Relaxed crystal structures

AgXeF9 (I4/m), relaxed in r2SCAN+D4:
{"group": "I4/m", "cell": {"a": 5.542, "c": 20.34}, "sites": [["Ag", "4c", 0, 0.5, 0], ["Xe", "4e", 0, 0, 0.1531], ["F", "4e", 0, 0, 0.2442], ["F", "16i", 0.1364, 0.3009, 0.1726], ["F", "16i", 0.1586, 0.6961, 0.065]]}

(XeF5)(BF4) (P4/n), relaxed in r2SCAN+D4:
{"group": "P4/n", "origin": 1, "cell": {"a": 5.775, "c": 9.091}, "sites": [["B", "2a", 0, 0, 0], ["Xe", "2c", 0, 0.5, 0.2873], ["F", "2c", 0, 0.5, 0.4908], ["F", "8g", 0.2703, 0.3353, 0.3305], ["F", "8g", 0.0837, 0.1785, 0.0898]]}

SbXeF9 (P1), relaxed in r2SCAN+D4:
{"group": "P1", "cell": {"a": 5.561, "b": 8.051, "c": 5.533, "alpha": 63.95, "beta": 54.13, "gamma": 89.68}, "sites": [["Sb", "1a", 0, 0, 0], ["Xe", "1a", 0.6236, 0.4182, 0.91], ["F", "1a", 0.3459, 0.2373, 0.7067], ["F", "1a", 0.7702, 0.1559, 0.8698], ["F", "1a", 0.2107, 0.8498, 0.1226], ["F", "1a", 0.6566, 0.7677, 0.2888], ["F", "1a", 0.8081, 1.0504, 0.3614], ["F", "1a", 0.1756, -0.0034, 0.5908], ["F", "1a", 0.6539, 0.6592, 0.8756], ["F", "1a", 0.1907, 0.4024, 1.135], ["F", "1a", 0.0599, 0.5065, 0.6822]]}

SbXeF9 (P1), relaxed in r2SCAN:
{"group": "P1", "cell": {"a": 5.697, "b": 8.174, "c": 5.66, "alpha": 62.69, "beta": 54.34, "gamma": 89.47}, "sites": [["Sb", "1a", 0, 0, 0], ["Xe", "1a", 0.6361, 0.4142, 0.9138], ["F", "1a", 0.3424, 0.2365, 0.7019], ["F", "1a", 0.7788, 0.1584, 0.8659], ["F", "1a", 0.1992, 0.8475, 0.131], ["F", "1a", 0.6591, 0.7694, 0.2894], ["F", "1a", 0.8131, 0.0487, 0.3524], ["F", "1a", 0.1708, 0.9964, 0.6009], ["F", "1a", 0.6557, 0.6507, 0.8861], ["F", "1a", 0.2128, 0.3911, 0.1294], ["F", "1a", 0.0603, 0.5057, 0.6956]]}

BiXeF9 (P1), relaxed in r2SCAN+D4:
{"group": "P1", "cell": {"a": 5.669, "b": 8.138, "c": 5.548, "alpha": 64.74, "beta": 53.83, "gamma": 89.95}, "sites": [["Bi", "1a", 0, 0, 0], ["Xe", "1a", 0.6316, 0.4204, 0.9009], ["F", "1a", 0.3594, 0.2448, 0.6995], ["F", "1a", 0.7596, 0.1659, 0.8621], ["F", "1a", 0.2137, 0.8395, 0.1286], ["F", "1a", 0.6444, 0.7587, 0.2994], ["F", "1a", 0.7895, 0.0584, 0.3763], ["F", "1a", 0.182, 1.0057, 0.5599], ["F", "1a", 0.6636, 0.6602, 0.8653], ["F", "1a", 0.205, 0.4056, 0.1226], ["F", "1a", 0.0597, 0.5025, 0.6834]]}

PaXeF9 (P1), relaxed in r2SCAN+D4:
{"group": "P1", "cell": {"a": 4.515, "b": 9.117, "c": 5.402, "alpha": 68.93, "beta": 54.76, "gamma": 86.07}, "sites": [["Pa", "1a", 0, 0, 0], ["Xe", "1a", 0.6363, 0.47, 0.9577], ["F", "1a", 0.3226, 0.2169, 0.6313], ["F", "1a", 0.6388, 0.2426, 0.9841], ["F", "1a", 0.5222, 0.9651, -0.0211], ["F", "1a", 0.8622, 0.7631, 0.3015], ["F", "1a", 0.9444, 0.0927, 0.3149], ["F", "1a", 0.3005, -0.0731, 0.6006], ["F", "1a", 0.626, 0.6841, 0.9392], ["F", "1a", 0.0952, 0.4301, 0.2495], ["F", "1a", 0.1755, 0.5269, 0.6601]]}

BiXeF9 (P-1), relaxed in r2SCAN+D4:
{"group": "P-1", "cell": {"a": 4.303, "b": 4.972, "c": 8.755, "alpha": 92.4, "beta": 100.96, "gamma": 109.66}, "sites": [["Bi", "1a", 0, 0, 0], ["Xe", "1g", 0, 0.5, 0.5], ["F", "1d", 0.5, 0, 0], ["F", "2i", 0.0184, 0.851, 0.2045], ["F", "2i", 0.2134, 0.3965, 0.1042], ["F", "2i", 0.2751, 0.2531, 0.5269], ["F", "2i", 0.2801, 0.7449, 0.6917]]}

UXeF9 (P-1), relaxed in r2SCAN+D4:
{"group": "P-1", "cell": {"a": 4.492, "b": 4.96, "c": 8.692, "alpha": 79.7, "beta": 81.92, "gamma": 66.96}, "sites": [["U", "1a", 0, 0, 0], ["Xe", "1h", 0.5, 0.5, 0.5], ["F", "1d", 0.5, 0, 0], ["F", "2i", 0.1052, 0.8987, 0.7786], ["F", "2i", 0.184, 0.567, 0.0874], ["F", "2i", 0.2666, 0.2944, 0.4232], ["F", "2i", 0.4419, 0.3052, 0.7121]]}

PaXeF9 (P-1), relaxed in r2SCAN+D4:
{"group": "P-1", "cell": {"a": 4.534, "b": 4.898, "c": 8.668, "alpha": 79.8, "beta": 81.25, "gamma": 68.04}, "sites": [["Pa", "1a", 0, 0, 0], ["Xe", "1h", 0.5, 0.5, 0.5], ["F", "1d", 0.5, 0, 0], ["F", "2i", 0.1088, 0.8991, 0.7744], ["F", "2i", 0.1835, 0.5595, 0.0882], ["F", "2i", 0.2651, 0.2878, 0.4282], ["F", "2i", 0.4496, 0.3029, 0.7142]]}

PaXeF9 (P1), relaxed in r2SCAN+D4:
{"group": "P1", "cell": {"a": 5.079, "b": 5.319, "c": 12.712, "alpha": 91.68, "beta": 94.93, "gamma": 89.6}, "sites": [["Pa", "1a", 0, 0, 0.114], ["Pa", "1a", 0.4673, 0.4892, 0.9092], ["Xe", "1a", 0.4949, 0.4694, 0.3573], ["Xe", "1a", 0.0639, 0.0233, 0.688], ["F", "1a", 0.2469, 0.2965, 0.0317], ["F", "1a", 0.7382, 0.165, -0.0212], ["F", "1a", 0.8079, 0.6663, 0.0075], ["F", "1a", 0.3004, 0.8003, 0.0137], ["F", "1a", 0.2878, 0.1887, 0.2316], ["F", "1a", 0.8053, 0.3131, 0.1769], ["F", "1a", 0.6865, 0.8542, 0.1834], ["F", "1a", 0.1813, 0.71, 0.2079], ["F", "1a", 0.8191, 0.6346, 0.3576], ["F", "1a", 0.3532, 0.7749, 0.405], ["F", "1a", 0.2133, 0.3176, 0.4163], ["F", "1a", 0.683, 0.1686, 0.3686], ["F", "1a", 0.6105, 0.4725, 0.4998], ["F", "1a", 0.578, 0.7815, 0.8213], ["F", "1a", 0.1018, 0.5668, 0.8317], ["F", "1a", 0.5873, 0.3061, 0.7761], ["F", "1a", 0.1748, 0.0986, 0.8444], ["F", "1a", 0.9503, 0.9474, 0.5372]]}

PaXeF9 (P-1), relaxed in r2SCAN+D4:
{"group": "P-1", "cell": {"a": 7.271, "b": 5.732, "c": 8.588, "alpha": 88.23, "beta": 84.5, "gamma": 84.74}, "sites": [["Pa", "2i", 0.2485, 0.9081, 0.0575], ["Xe", "1f", 0.5, 0, 0.5], ["Xe", "1g", 0, 0.5, 0.5], ["F", "2i", 0.9423, 0.814, 0.05], ["F", "2i", 0.5663, 0.7954, -0.0081], ["F", "2i", 0.243, 0.5938, 0.1767], ["F", "2i", 0.1511, 0.075, 0.2599], ["F", "2i", 0.2593, 0.7711, 0.8414], ["F", "2i", 0.4957, 0.8747, 0.2867], ["F", "2i", 0.4369, 0.3126, 0.4149], ["F", "2i", 0.8208, 0.2715, 0.4784], ["F", "2i", 0.8675, 0.7284, 0.3664]]}
